Relaxed surfaces of Ca9As2S6 (Pnma)

Miller indices refer to the conventional cell with roughly a = 31.1 Å, b = 4.1 Å, c = 13.6 Å. A slab's termination, or an adsorbate's site, needn't be the most stable one. Unless it was free, the lattice is the bulk crystal's, which may come from another functional.

A (100) slab (8 As, 36 Ca and 24 S atoms), relaxed in r2SCAN:
68
Lattice="4.0796 0 0 0 13.5113 0 0 0 45.621" pbc="T T F"
Ca 3.06 5.929 7.458
As 1.02 4.238 8.025
Ca 3.06 2.596 9.178
Ca 1.02 9.498 9.381
As 3.06 7.753 9.693
S 1.02 0.753 10.078
Ca 1.02 5.707 10.682
Ca 3.06 12.732 11.099
S 3.06 3.936 11.734
S 1.02 10.818 11.729
Ca 3.06 8.851 12.549
Ca 1.02 2.179 12.595
S 1.02 7.06 13.365
S 3.06 0.328 13.552
Ca 3.06 5.228 14.247
Ca 1.02 11.989 14.364
S 3.06 10.15 15.132
S 1.02 3.396 15.171
Ca 3.06 1.59 16.036
Ca 1.02 8.28 15.966
S 3.06 6.484 16.794
S 1.02 13.228 16.91
Ca 1.02 4.675 17.729
Ca 3.06 11.392 17.713
S 3.06 2.714 18.593
S 1.02 9.6 18.557
Ca 1.02 0.947 19.426
Ca 3.06 7.675 19.4
As 1.02 5.913 20.372
S 3.06 12.662 20.38
Ca 3.06 4.021 21.023
Ca 1.02 10.717 21.065
Ca 3.06 0.566 22.835
As 1.02 2.576 22.826
Ca 1.02 7.322 22.786
As 3.06 9.331 22.795
Ca 3.06 3.961 24.556
Ca 1.02 10.777 24.598
S 1.02 5.906 25.241
As 3.06 12.669 25.249
Ca 1.02 0.92 26.221
Ca 3.06 7.702 26.195
S 1.02 9.469 27.028
S 3.06 2.845 27.063
Ca 1.02 4.636 27.908
Ca 3.06 11.43 27.892
S 3.06 6.473 28.711
S 1.02 13.24 28.827
Ca 1.02 8.346 29.585
Ca 3.06 1.525 29.655
S 3.06 10.152 30.45
S 1.02 3.394 30.489
Ca 3.06 5.233 31.257
Ca 1.02 11.984 31.374
S 1.02 7.084 32.069
S 3.06 0.304 32.256
Ca 3.06 8.935 33.026
Ca 1.02 2.096 33.072
S 3.06 4.063 33.892
S 1.02 10.692 33.887
Ca 1.02 5.977 34.522
Ca 3.06 12.463 34.939
S 3.06 7.509 35.543
As 1.02 0.997 35.928
Ca 3.06 2.742 36.24
Ca 1.02 9.352 36.443
As 3.06 10.993 37.596
Ca 1.02 12.685 38.163

A (100) slab (8 As, 36 Ca and 24 S atoms), relaxed in r2SCAN with the first 47 atoms held:
68
Lattice="4.0796 0 0 0 13.5113 0 0 0 43.934" pbc="T T F"
S 1.02 13.22 11.752
Ca 3.06 1.526 12.578
Ca 1.02 8.302 12.591
S 1.02 3.389 13.429
S 3.06 10.122 13.433
Ca 3.06 5.209 14.271
Ca 1.02 11.986 14.285
S 3.06 0.291 15.111
S 1.02 7.055 15.153
Ca 1.02 2.103 16.016
Ca 3.06 8.892 15.983
S 3.06 4.069 16.844
S 1.02 10.678 16.858
Ca 1.02 5.832 17.675
Ca 3.06 12.606 17.707
S 3.06 7.616 18.645
As 1.02 0.873 18.665
Ca 3.06 2.771 19.294
Ca 1.02 9.555 19.352
As 1.02 4.2 21.108
Ca 3.06 6.212 21.105
As 3.06 10.956 21.071
Ca 1.02 12.968 21.073
Ca 3.06 2.799 22.826
Ca 1.02 9.526 22.885
S 1.02 0.86 23.534
As 3.06 7.629 23.514
Ca 1.02 5.851 24.471
Ca 3.06 12.588 24.504
S 3.06 3.923 25.32
S 1.02 10.825 25.335
Ca 1.02 2.137 26.196
Ca 3.06 8.859 26.162
S 3.06 0.299 27.026
S 1.02 7.047 27.068
Ca 3.06 5.23 27.894
Ca 1.02 11.965 27.908
S 1.02 3.366 28.746
S 3.06 10.145 28.749
Ca 3.06 1.547 29.588
Ca 1.02 8.281 29.601
S 3.06 6.464 30.427
S 1.02 13.212 30.469
Ca 1.02 4.652 31.333
Ca 3.06 11.374 31.3
S 3.06 2.687 32.16
S 1.02 9.588 32.175
Ca 3.06 4.162 7.598
Ca 1.02 10.966 7.563
As 3.06 12.676 8.106
S 1.02 5.885 8.292
Ca 1.02 0.864 9.169
Ca 3.06 7.614 9.273
S 1.02 9.449 9.931
S 3.06 2.825 9.961
Ca 3.06 11.413 10.819
Ca 1.02 4.601 10.906
S 3.06 6.448 11.735
Ca 1.02 0.939 33.052
Ca 3.06 7.753 33.099
S 3.06 12.594 33.819
As 1.02 5.845 34.154
Ca 1.02 10.815 34.594
Ca 3.06 3.782 34.786
As 1.02 1.958 35.958
As 3.06 9.449 36.148
Ca 3.06 0.115 36.342
Ca 1.02 7.556 36.434

A (301) slab (16 As, 72 Ca and 48 S atoms), relaxed in r2SCAN with the first 101 atoms held:
136
Lattice="4.0796 0 0 0 50.8071 0 0 0 35.8377" pbc="T T F"
S 1.02 33.118 11.764
S 1.02 8.179 12.115
Ca 1.02 46.549 12.243
S 3.06 36.664 12.253
Ca 3.06 10.171 12.485
Ca 3.06 27.114 12.531
S 1.02 40.185 12.674
As 3.06 44.394 12.769
S 3.06 48.522 12.847
S 1.02 12.238 13.01
Ca 1.02 30.606 13.041
Ca 1.02 50.53 13.149
Ca 3.06 14.146 13.41
S 3.06 1.63 13.549
Ca 3.06 34.07 13.518
S 1.02 16.154 13.712
As 1.02 20.281 13.79
S 3.06 24.491 13.885
Ca 1.02 37.561 14.028
Ca 1.02 3.697 14.074
Ca 3.06 18.127 14.316
S 1.02 28.011 14.306
S 3.06 5.689 14.444
Ca 3.06 41.023 14.524
S 3.06 31.558 14.795
Ca 1.02 7.637 14.88
Ca 3.06 21.888 15.001
Ca 1.02 44.441 15.078
S 3.06 9.637 15.324
S 1.02 35.043 15.321
Ca 1.02 25.611 15.618
Ca 1.02 11.596 15.75
Ca 3.06 48.158 15.656
S 3.06 38.527 15.799
Ca 3.06 29.037 16.145
S 3.06 13.6 16.16
S 1.02 41.928 16.25
Ca 3.06 1.189 16.286
Ca 1.02 15.567 16.605
Ca 1.02 32.457 16.61
As 3.06 45.576 16.724
As 1.02 3.082 16.928
As 1.02 49.762 16.871
S 3.06 17.52 16.984
Ca 3.06 35.987 17.09
Ca 3.06 5.078 17.237
Ca 1.02 19.57 17.468
Ca 1.02 39.468 17.615
S 1.02 7.128 17.722
As 3.06 21.565 17.777
As 3.06 25.693 17.834
As 1.02 29.879 17.981
Ca 3.06 9.08 18.1
Ca 3.06 42.998 18.095
Ca 1.02 23.459 18.419
S 1.02 11.047 18.546
S 3.06 33.526 18.455
Ca 1.02 46.417 18.56
S 1.02 36.928 18.906
Ca 3.06 13.051 18.955
Ca 1.02 27.297 19.049
Ca 3.06 49.844 19.087
S 1.02 15.011 19.381
S 3.06 40.412 19.384
Ca 3.06 31.013 19.627
Ca 1.02 2.76 19.704
Ca 3.06 17.011 19.825
S 1.02 43.897 19.91
Ca 1.02 34.432 20.181
S 1.02 18.958 20.261
Ca 1.02 6.521 20.389
S 3.06 47.443 20.399
Ca 3.06 20.95 20.631
Ca 3.06 37.893 20.677
S 1.02 0.157 20.82
As 3.06 4.366 20.915
S 3.06 8.494 20.994
S 1.02 23.017 21.156
Ca 1.02 41.385 21.187
Ca 1.02 10.502 21.295
Ca 3.06 24.925 21.556
S 3.06 12.41 21.695
Ca 3.06 44.849 21.665
S 1.02 26.933 21.858
As 1.02 31.06 21.936
S 3.06 35.27 22.031
Ca 1.02 14.477 22.22
Ca 1.02 48.341 22.175
Ca 3.06 28.906 22.463
S 1.02 38.791 22.452
S 3.06 16.468 22.59
Ca 3.06 0.995 22.67
S 3.06 42.337 22.941
Ca 1.02 18.416 23.027
Ca 3.06 32.667 23.148
Ca 1.02 4.413 23.224
S 3.06 20.416 23.471
S 1.02 45.822 23.468
Ca 1.02 36.39 23.764
Ca 1.02 22.376 23.896
S 3.06 49.306 23.945
Ca 3.06 37.207 7.637
Ca 3.06 41.223 8.113
As 3.06 34.543 8.463
As 1.02 38.9 8.745
As 1.02 43.121 8.68
Ca 3.06 45.104 9.172
S 1.02 47.18 9.598
Ca 3.06 49.119 10.068
Ca 3.06 32.137 10.151
S 1.02 0.28 10.401
Ca 1.02 35.566 10.396
Ca 3.06 2.291 10.878
Ca 3.06 39.048 10.953
S 1.02 4.235 11.239
S 3.06 29.657 11.325
Ca 1.02 42.778 11.502
Ca 3.06 6.222 11.757
S 1.02 1.91 24.329
Ca 3.06 39.81 24.33
S 3.06 24.382 24.353
Ca 1.02 26.336 24.622
Ca 1.02 43.274 24.721
S 3.06 28.299 25.114
Ca 3.06 46.835 25.248
Ca 1.02 30.329 25.474
Ca 1.02 50.192 25.533
As 3.06 36.556 25.939
As 3.06 32.332 25.989
As 1.02 40.73 26.281
Ca 1.02 34.15 26.588
S 3.06 44.362 26.56
S 1.02 47.837 26.911
Ca 1.02 38.063 27.163
Ca 3.06 41.911 27.85
Ca 1.02 45.445 28.11
